Relaxed structures from a DFT study of S on Ir's site at the 1/2⟨110⟩ 60° dislocation in Ir (Fm-3m)

They can include metastable forms and reference structures, such as a clean host or a free molecule. Learned potentials proposed many of the starting structures, and made any amorphous part.

The defect in the dipole's cell (Ir629S), relaxed in PBEsol with the first 420 atoms held:
630
Lattice="41.2196 0 -0.6772 1.2199 26.5685 0.7014 0 0 8.1259" pbc="T T T"
Ir 34.02 0.874 -0.262
Ir 29.19 1.041 -0.292
Ir 24.336 1.26 -0.314
Ir 35.643 3.057 -0.193
Ir 30.854 3.17 -0.224
Ir 26.027 3.374 -0.24
Ir 32.51 5.323 -0.163
Ir 27.737 5.492 -0.171
Ir 22.82 5.698 -0.175
Ir 37.247 5.254 -0.142
Ir 34.148 7.5 -0.118
Ir 38.822 7.468 -0.115
Ir 29.502 7.641 -0.119
Ir 24.94 7.872 -0.109
Ir 20.484 8.04 -0.073
Ir 35.735 9.694 -0.085
Ir 40.367 9.702 -0.11
Ir 31.114 9.81 -0.072
Ir 26.536 10.019 -0.053
Ir 37.292 11.902 -0.063
Ir 16.011 7.983 0.024
Ir 21.998 10.23 -0.01
Ir 32.693 11.983 -0.032
Ir 28.119 12.183 -0.007
Ir 23.564 12.403 0.025
Ir 34.266 14.157 0.003
Ir 29.71 14.351 0.036
Ir 17.475 10.246 0.074
Ir 19.005 12.484 0.07
Ir 25.146 14.57 0.064
Ir 15.953 14.682 0.139
Ir 20.551 14.695 0.09
Ir 31.289 16.51 0.081
Ir 26.728 16.74 0.107
Ir 22.118 16.889 0.12
Ir 32.864 18.65 0.14
Ir 12.946 10.178 0.213
Ir 14.444 12.432 0.158
Ir 28.342 18.902 0.157
Ir 23.715 19.074 0.159
Ir 30.177 21.048 0.21
Ir 25.382 21.24 0.206
Ir 11.497 7.925 0.259
Ir 31.897 23.159 0.285
Ir 27.056 23.379 0.269
Ir 28.732 25.497 0.338
Ir 23.893 25.694 0.313
Ir 8.376 9.992 0.387
Ir 33.594 25.281 0.363
Ir 2.274 7.549 0.544
Ir 6.922 7.704 0.468
Ir 3.773 9.811 0.503
Ir 0.762 5.301 0.563
Ir 5.506 5.436 0.586
Ir 8.803 3.365 0.669
Ir 10.305 5.602 0.677
Ir 12.145 1.304 0.775
Ir 17.028 1.386 0.948
Ir 13.699 3.519 0.879
Ir 21.9 1.357 1.022
Ir 18.641 3.585 1.041
Ir 31.609 0.943 1.074
Ir 26.766 1.15 1.052
Ir 33.252 3.097 1.143
Ir 28.447 3.265 1.122
Ir 23.597 3.489 1.104
Ir 15.245 5.711 1.092
Ir 34.88 5.274 1.2
Ir 39.614 5.263 1.228
Ir 30.131 5.398 1.186
Ir 25.317 5.599 1.183
Ir 20.22 5.746 1.175
Ir 36.484 7.469 1.239
Ir 41.159 7.496 1.235
Ir 31.819 7.558 1.235
Ir 27.206 7.746 1.238
Ir 18.258 8.008 1.315
Ir 22.705 7.995 1.259
Ir 33.421 9.737 1.276
Ir 38.051 9.682 1.26
Ir 28.818 9.905 1.289
Ir 24.265 10.141 1.319
Ir 34.992 11.925 1.309
Ir 30.401 12.073 1.334
Ir 19.733 10.259 1.379
Ir 25.842 12.299 1.363
Ir 21.284 12.469 1.398
Ir 31.987 14.239 1.375
Ir 27.432 14.466 1.405
Ir 22.851 14.649 1.43
Ir 33.558 16.403 1.414
Ir 13.752 7.978 1.495
Ir 15.216 10.219 1.49
Ir 16.726 12.467 1.462
Ir 13.652 14.636 1.533
Ir 18.251 14.704 1.465
Ir 29.015 16.632 1.451
Ir 24.428 16.827 1.468
Ir 15.171 16.891 1.512
Ir 19.802 16.921 1.481
Ir 30.62 18.785 1.506
Ir 26.037 19 1.513
Ir 16.707 19.131 1.51
Ir 21.382 19.122 1.511
Ir 18.272 21.353 1.531
Ir 15.081 23.522 1.514
Ir 12.154 12.372 1.579
Ir 32.638 20.94 1.566
Ir 27.77 21.151 1.564
Ir 23.007 21.306 1.554
Ir 29.471 23.274 1.63
Ir 24.653 23.467 1.613
Ir 19.867 23.557 1.579
Ir 16.652 25.742 1.564
Ir 21.483 25.749 1.647
Ir 9.222 7.81 1.74
Ir 10.664 10.097 1.656
Ir 31.159 25.386 1.703
Ir 26.309 25.604 1.682
Ir 6.079 9.893 1.807
Ir 3.131 5.362 1.928
Ir 4.603 7.618 1.871
Ir 1.461 9.747 1.895
Ir 7.892 5.521 1.958
Ir 11.224 3.461 2.081
Ir 14.583 1.353 2.225
Ir 19.468 1.397 2.347
Ir 16.165 3.555 2.34
Ir 12.782 5.647 2.277
Ir 34.02 0.874 2.447
Ir 29.19 1.041 2.416
Ir 24.336 1.26 2.395
Ir 21.138 3.581 2.435
Ir 35.643 3.057 2.515
Ir 30.854 3.17 2.485
Ir 26.027 3.374 2.469
Ir 32.51 5.323 2.546
Ir 27.737 5.492 2.538
Ir 17.706 5.741 2.507
Ir 22.82 5.698 2.534
Ir 37.247 5.254 2.567
Ir 34.148 7.5 2.59
Ir 38.822 7.468 2.594
Ir 29.502 7.641 2.589
Ir 24.94 7.872 2.6
Ir 20.484 8.04 2.636
Ir 35.735 9.694 2.624
Ir 40.367 9.702 2.598
Ir 31.114 9.81 2.636
Ir 37.292 11.902 2.645
Ir 16.011 7.983 2.732
Ir 26.536 10.019 2.656
Ir 21.998 10.23 2.698
Ir 32.693 11.983 2.677
Ir 28.119 12.183 2.702
Ir 23.564 12.403 2.733
Ir 34.266 14.157 2.712
Ir 29.71 14.351 2.745
Ir 17.475 10.246 2.783
Ir 19.005 12.484 2.778
Ir 25.146 14.57 2.772
Ir 15.953 14.682 2.848
Ir 20.551 14.695 2.799
Ir 31.289 16.51 2.79
Ir 26.728 16.74 2.816
Ir 17.486 16.921 2.847
Ir 22.118 16.889 2.828
Ir 32.864 18.65 2.849
Ir 12.946 10.178 2.922
Ir 14.444 12.432 2.867
Ir 28.342 18.902 2.866
Ir 14.371 19.093 2.871
Ir 19.045 19.142 2.863
Ir 23.715 19.074 2.867
Ir 30.177 21.048 2.919
Ir 25.382 21.24 2.915
Ir 15.905 21.333 2.87
Ir 20.639 21.343 2.898
Ir 17.475 23.554 2.904
Ir 14.233 25.7 2.857
Ir 11.497 7.925 2.968
Ir 31.897 23.159 2.993
Ir 27.056 23.379 2.977
Ir 22.258 23.529 2.953
Ir 28.732 25.497 3.046
Ir 23.893 25.694 3.022
Ir 19.07 25.762 2.969
Ir 8.376 9.992 3.096
Ir 33.594 25.281 3.072
Ir 6.922 7.704 3.177
Ir 3.773 9.811 3.212
Ir 0.762 5.301 3.272
Ir 5.506 5.436 3.295
Ir 2.274 7.549 3.253
Ir 8.803 3.365 3.377
Ir 10.305 5.602 3.386
Ir 12.145 1.304 3.484
Ir 13.699 3.519 3.587
Ir 17.028 1.386 3.657
Ir 21.9 1.357 3.731
Ir 18.641 3.585 3.749
Ir 31.609 0.943 3.783
Ir 26.766 1.15 3.761
Ir 28.447 3.265 3.831
Ir 23.597 3.489 3.813
Ir 15.245 5.711 3.801
Ir 33.252 3.097 3.852
Ir 34.88 5.274 3.908
Ir 39.614 5.263 3.937
Ir 30.131 5.398 3.894
Ir 25.317 5.599 3.892
Ir 20.22 5.746 3.883
Ir 36.484 7.469 3.947
Ir 41.159 7.496 3.944
Ir 31.819 7.558 3.943
Ir 27.206 7.746 3.947
Ir 18.258 8.008 4.023
Ir 22.705 7.995 3.968
Ir 33.421 9.737 3.985
Ir 38.051 9.682 3.968
Ir 28.818 9.905 3.998
Ir 24.265 10.141 4.028
Ir 34.992 11.925 4.018
Ir 30.401 12.073 4.043
Ir 19.733 10.259 4.088
Ir 25.842 12.299 4.071
Ir 21.284 12.469 4.106
Ir 31.987 14.239 4.084
Ir 27.432 14.466 4.114
Ir 22.851 14.649 4.139
Ir 33.558 16.403 4.122
Ir 13.752 7.978 4.203
Ir 15.216 10.219 4.199
Ir 16.726 12.467 4.17
Ir 13.652 14.636 4.241
Ir 18.251 14.704 4.174
Ir 29.015 16.632 4.16
Ir 24.428 16.827 4.177
Ir 15.171 16.891 4.221
Ir 19.802 16.921 4.19
Ir 30.62 18.785 4.215
Ir 26.037 19 4.222
Ir 16.707 19.132 4.218
Ir 21.382 19.122 4.219
Ir 18.272 21.353 4.239
Ir 15.081 23.522 4.222
Ir 12.154 12.372 4.288
Ir 32.638 20.94 4.275
Ir 27.77 21.151 4.273
Ir 23.007 21.306 4.263
Ir 29.471 23.274 4.339
Ir 24.653 23.467 4.322
Ir 19.867 23.557 4.287
Ir 16.652 25.742 4.273
Ir 9.222 7.81 4.449
Ir 10.664 10.097 4.365
Ir 31.159 25.386 4.411
Ir 26.309 25.604 4.39
Ir 21.483 25.749 4.355
Ir 6.079 9.893 4.516
Ir 3.131 5.362 4.637
Ir 4.603 7.618 4.579
Ir 1.461 9.747 4.604
Ir 7.892 5.521 4.667
Ir 11.224 3.461 4.79
Ir 14.583 1.353 4.933
Ir 16.165 3.555 5.048
Ir 12.782 5.647 4.985
Ir 29.19 1.041 5.125
Ir 24.336 1.26 5.103
Ir 19.468 1.397 5.056
Ir 21.138 3.581 5.144
Ir 34.02 0.874 5.156
Ir 35.643 3.057 5.224
Ir 30.854 3.17 5.194
Ir 26.027 3.374 5.178
Ir 27.737 5.492 5.246
Ir 17.706 5.741 5.216
Ir 22.82 5.698 5.243
Ir 32.51 5.323 5.254
Ir 37.247 5.254 5.275
Ir 34.148 7.5 5.299
Ir 38.822 7.468 5.302
Ir 29.502 7.641 5.298
Ir 24.94 7.872 5.308
Ir 20.484 8.04 5.344
Ir 35.735 9.694 5.333
Ir 40.367 9.702 5.307
Ir 31.114 9.81 5.345
Ir 16.011 7.983 5.441
Ir 26.536 10.019 5.365
Ir 21.998 10.23 5.407
Ir 37.292 11.902 5.354
Ir 32.693 11.983 5.385
Ir 28.119 12.183 5.411
Ir 23.564 12.403 5.442
Ir 34.266 14.157 5.42
Ir 17.475 10.246 5.492
Ir 19.005 12.484 5.487
Ir 29.71 14.351 5.454
Ir 25.146 14.57 5.481
Ir 20.551 14.695 5.508
Ir 31.289 16.51 5.499
Ir 26.728 16.74 5.525
Ir 22.118 16.889 5.537
Ir 12.946 10.178 5.63
Ir 14.444 12.432 5.576
Ir 15.953 14.682 5.556
Ir 17.486 16.921 5.556
Ir 32.864 18.65 5.557
Ir 28.342 18.902 5.574
Ir 14.371 19.093 5.58
Ir 19.045 19.142 5.572
Ir 23.715 19.074 5.576
Ir 30.177 21.048 5.628
Ir 25.382 21.24 5.623
Ir 15.905 21.333 5.579
Ir 20.639 21.343 5.607
Ir 17.475 23.554 5.613
Ir 14.233 25.7 5.565
Ir 11.497 7.925 5.676
Ir 31.897 23.159 5.702
Ir 27.056 23.379 5.686
Ir 22.258 23.529 5.662
Ir 23.893 25.694 5.73
Ir 19.07 25.762 5.678
Ir 8.376 9.992 5.804
Ir 33.594 25.281 5.78
Ir 28.732 25.497 5.755
Ir 6.922 7.704 5.885
Ir 3.773 9.811 5.921
Ir 0.762 5.301 5.981
Ir 5.506 5.436 6.003
Ir 2.274 7.549 5.961
Ir 8.803 3.365 6.086
Ir 10.305 5.602 6.094
Ir 12.145 1.304 6.192
Ir 13.699 3.519 6.296
Ir 17.028 1.386 6.366
Ir 21.9 1.357 6.439
Ir 31.609 0.943 6.492
Ir 26.766 1.15 6.47
Ir 28.447 3.265 6.539
Ir 23.597 3.489 6.521
Ir 18.641 3.585 6.458
Ir 15.245 5.711 6.509
Ir 33.252 3.097 6.561
Ir 34.88 5.274 6.617
Ir 39.614 5.263 6.645
Ir 30.131 5.398 6.603
Ir 25.317 5.599 6.6
Ir 20.22 5.746 6.592
Ir 36.484 7.469 6.656
Ir 41.159 7.496 6.652
Ir 31.819 7.558 6.652
Ir 27.206 7.746 6.655
Ir 18.258 8.008 6.732
Ir 22.705 7.995 6.677
Ir 33.421 9.737 6.694
Ir 38.051 9.682 6.677
Ir 28.818 9.905 6.707
Ir 24.265 10.141 6.737
Ir 34.992 11.925 6.726
Ir 19.733 10.259 6.796
Ir 30.401 12.073 6.752
Ir 25.842 12.299 6.78
Ir 21.284 12.469 6.815
Ir 31.987 14.239 6.792
Ir 27.432 14.466 6.823
Ir 22.851 14.649 6.848
Ir 33.558 16.403 6.831
Ir 13.752 7.978 6.912
Ir 15.216 10.219 6.908
Ir 16.726 12.467 6.879
Ir 18.251 14.704 6.882
Ir 29.015 16.632 6.869
Ir 24.428 16.827 6.886
Ir 15.171 16.891 6.929
Ir 19.802 16.921 6.899
Ir 30.62 18.785 6.923
Ir 26.037 19 6.931
Ir 16.707 19.132 6.927
Ir 21.382 19.122 6.928
Ir 18.272 21.353 6.948
Ir 15.081 23.522 6.931
Ir 12.154 12.372 6.997
Ir 13.652 14.636 6.95
Ir 32.638 20.94 6.983
Ir 27.77 21.151 6.981
Ir 23.007 21.306 6.971
Ir 29.471 23.274 7.048
Ir 24.653 23.467 7.03
Ir 19.867 23.557 6.996
Ir 16.652 25.742 6.982
Ir 10.664 10.097 7.074
Ir 31.159 25.386 7.12
Ir 26.309 25.604 7.099
Ir 21.483 25.749 7.064
Ir 9.222 7.81 7.158
Ir 6.079 9.893 7.224
Ir 3.131 5.362 7.346
Ir 4.603 7.618 7.288
Ir 1.461 9.747 7.313
Ir 7.892 5.521 7.376
Ir 11.224 3.461 7.498
Ir 14.583 1.353 7.642
Ir 12.782 5.647 7.694
Ir 19.468 1.397 7.765
Ir 16.165 3.555 7.757
Ir 21.138 3.581 7.852
Ir 17.706 5.741 7.925
Ir 17.486 16.921 8.265
Ir 14.371 19.093 8.289
Ir 19.045 19.142 8.28
Ir 15.905 21.333 8.287
Ir 20.639 21.343 8.316
Ir 17.475 23.554 8.321
Ir 14.233 25.7 8.274
Ir 22.258 23.529 8.371
Ir 19.07 25.762 8.387
Ir 38.838 0.859 -0.219
Ir 40.43 3.064 -0.138
Ir 38.828 14.132 -0.051
Ir 40.348 16.383 -0.066
Ir 35.824 16.351 0.03
Ir 41.817 18.656 -0.037
Ir 37.312 18.574 0.089
Ir 11.354 14.568 0.235
Ir 35.194 20.876 0.209
Ir 40.149 20.876 0.197
Ir 9.859 12.286 0.308
Ir 36.807 23.022 0.319
Ir 6.765 14.375 0.373
Ir 41.709 23.082 0.353
Ir 38.444 25.22 0.398
Ir 5.271 12.088 0.451
Ir 2.176 14.215 0.523
Ir 3.674 16.487 0.462
Ir 2.455 0.934 0.603
Ir 3.993 3.185 0.608
Ir 0.672 11.953 0.558
Ir 7.277 1.11 0.68
Ir 36.425 0.852 1.106
Ir 38.033 3.05 1.177
Ir 39.593 11.916 1.268
Ir 36.548 14.123 1.335
Ir 41.111 14.169 1.258
Ir 38.087 16.352 1.343
Ir 2.111 25.262 1.252
Ir 39.55 18.614 1.399
Ir 5.509 23.188 1.408
Ir 6.982 25.446 1.39
Ir 35.09 18.573 1.474
Ir 12.042 19.035 1.542
Ir 8.813 21.139 1.516
Ir 13.546 21.287 1.511
Ir 10.299 23.389 1.467
Ir 11.821 25.632 1.458
Ir 10.552 16.766 1.591
Ir 7.402 18.873 1.63
Ir 37.723 20.857 1.562
Ir 7.565 12.185 1.74
Ir 9.058 14.482 1.654
Ir 5.962 16.572 1.719
Ir 39.272 23.046 1.693
Ir 34.333 23.057 1.651
Ir 36.017 25.224 1.733
Ir 4.471 14.288 1.801
Ir 40.88 25.245 1.789
Ir 0.042 0.877 1.897
Ir 1.6 3.112 1.932
Ir 2.972 12.012 1.864
Ir 1.39 16.42 1.904
Ir 2.878 18.67 1.859
Ir 4.864 1.021 2
Ir 6.396 3.271 1.99
Ir 9.717 1.22 2.073
S 3.568 20.927 2.097
Ir 1.27 20.909 2.249
Ir 38.839 0.86 2.491
Ir 40.428 3.066 2.57
Ir 40.346 16.378 2.644
Ir 3.008 23.125 2.592
Ir 38.828 14.132 2.658
Ir 35.824 16.351 2.739
Ir 41.796 18.642 2.699
Ir 4.543 25.324 2.699
Ir 37.312 18.574 2.8
Ir 7.896 23.297 2.797
Ir 12.692 23.466 2.844
Ir 9.411 25.544 2.778
Ir 11.353 14.568 2.944
Ir 12.86 16.838 2.9
Ir 9.72 18.959 2.933
Ir 35.189 20.875 2.918
Ir 40.133 20.877 2.928
Ir 6.468 21.032 2.878
Ir 11.188 21.221 2.864
Ir 9.859 12.286 3.017
Ir 8.251 16.678 3.002
Ir 36.799 23.022 3.029
Ir 6.765 14.378 3.081
Ir 5.147 18.697 3.103
Ir 41.695 23.069 3.083
Ir 38.444 25.221 3.107
Ir 5.27 12.088 3.162
Ir 2.176 14.21 3.231
Ir 3.677 16.466 3.166
Ir 2.459 0.934 3.312
Ir 3.993 3.185 3.316
Ir 0.671 11.951 3.265
Ir 7.289 1.12 3.389
Ir 36.425 0.852 3.814
Ir 38.032 3.052 3.885
Ir 39.591 11.912 3.976
Ir 36.548 14.123 4.044
Ir 41.107 14.156 3.969
Ir 2.112 25.25 3.965
Ir 38.087 16.351 4.053
Ir 39.547 18.61 4.114
Ir 5.494 23.192 4.105
Ir 6.988 25.448 4.099
Ir 35.089 18.573 4.184
Ir 12.045 19.034 4.249
Ir 8.828 21.139 4.23
Ir 13.546 21.286 4.221
Ir 10.298 23.392 4.172
Ir 11.821 25.632 4.167
Ir 10.553 16.766 4.298
Ir 4.126 20.893 4.306
Ir 37.712 20.86 4.277
Ir 9.058 14.481 4.363
Ir 5.965 16.555 4.444
Ir 7.416 18.868 4.35
Ir 39.27 23.047 4.405
Ir 34.328 23.058 4.36
Ir 36.016 25.224 4.442
Ir 7.565 12.187 4.45
Ir 4.469 14.286 4.511
Ir 40.879 25.243 4.496
Ir 0.045 0.87 4.602
Ir 1.599 3.112 4.639
Ir 2.973 12.01 4.574
Ir 1.391 16.405 4.607
Ir 2.845 18.627 4.563
Ir 4.868 1.023 4.708
Ir 6.396 3.272 4.699
Ir 9.718 1.22 4.782
Ir 1.42 20.917 4.955
Ir 38.836 0.863 5.199
Ir 40.429 3.065 5.278
Ir 38.828 14.133 5.367
Ir 35.824 16.351 5.448
Ir 40.35 16.381 5.352
Ir 41.821 18.658 5.383
Ir 3.049 23.065 5.379
Ir 4.554 25.33 5.408
Ir 37.313 18.571 5.508
Ir 7.897 23.302 5.508
Ir 9.408 25.546 5.487
Ir 12.861 16.838 5.609
Ir 9.729 18.952 5.643
Ir 35.182 20.877 5.626
Ir 40.173 20.88 5.62
Ir 6.47 21.044 5.612
Ir 11.17 21.22 5.574
Ir 12.693 23.465 5.551
Ir 9.86 12.286 5.725
Ir 11.354 14.568 5.652
Ir 8.258 16.675 5.712
Ir 36.8 23.023 5.737
Ir 6.761 14.392 5.797
Ir 5.106 18.777 5.796
Ir 41.742 23.071 5.781
Ir 38.444 25.221 5.816
Ir 5.27 12.091 5.871
Ir 2.175 14.213 5.942
Ir 3.67 16.476 5.882
Ir 2.46 0.937 6.019
Ir 3.994 3.185 6.024
Ir 0.672 11.952 5.974
Ir 7.29 1.121 6.097
Ir 36.425 0.852 6.524
Ir 38.032 3.052 6.595
Ir 39.592 11.914 6.685
Ir 41.108 14.16 6.677
Ir 2.108 25.271 6.652
Ir 36.548 14.123 6.753
Ir 38.088 16.352 6.761
Ir 39.553 18.619 6.818
Ir 5.479 23.191 6.842
Ir 6.987 25.449 6.807
Ir 35.089 18.573 6.892
Ir 8.833 21.141 6.934
Ir 13.545 21.286 6.926
Ir 10.302 23.393 6.884
Ir 11.822 25.632 6.876
Ir 10.553 16.766 7.009
Ir 7.412 18.868 7.05
Ir 12.047 19.033 6.96
Ir 37.717 20.859 6.975
Ir 4.076 20.953 7.011
Ir 9.059 14.478 7.072
Ir 5.96 16.577 7.14
Ir 39.275 23.048 7.108
Ir 34.329 23.057 7.07
Ir 7.567 12.181 7.156
Ir 4.468 14.291 7.223
Ir 36.016 25.223 7.151
Ir 40.88 25.251 7.202
Ir 0.046 0.877 7.311
Ir 1.601 3.113 7.348
Ir 2.972 12.011 7.283
Ir 1.39 16.417 7.319
Ir 2.852 18.665 7.296
Ir 4.866 1.025 7.416
Ir 6.396 3.271 7.409
Ir 9.718 1.22 7.492
Ir 1.407 20.923 7.668
Ir 2.969 23.122 8.017
Ir 4.547 25.334 8.119
Ir 7.899 23.303 8.215
Ir 9.414 25.547 8.195
Ir 12.86 16.838 8.318
Ir 9.722 18.958 8.349
Ir 6.466 21.049 8.301
Ir 11.186 21.22 8.285
Ir 12.693 23.466 8.26
Ir 8.251 16.677 8.42
Ir 5.126 18.779 8.485
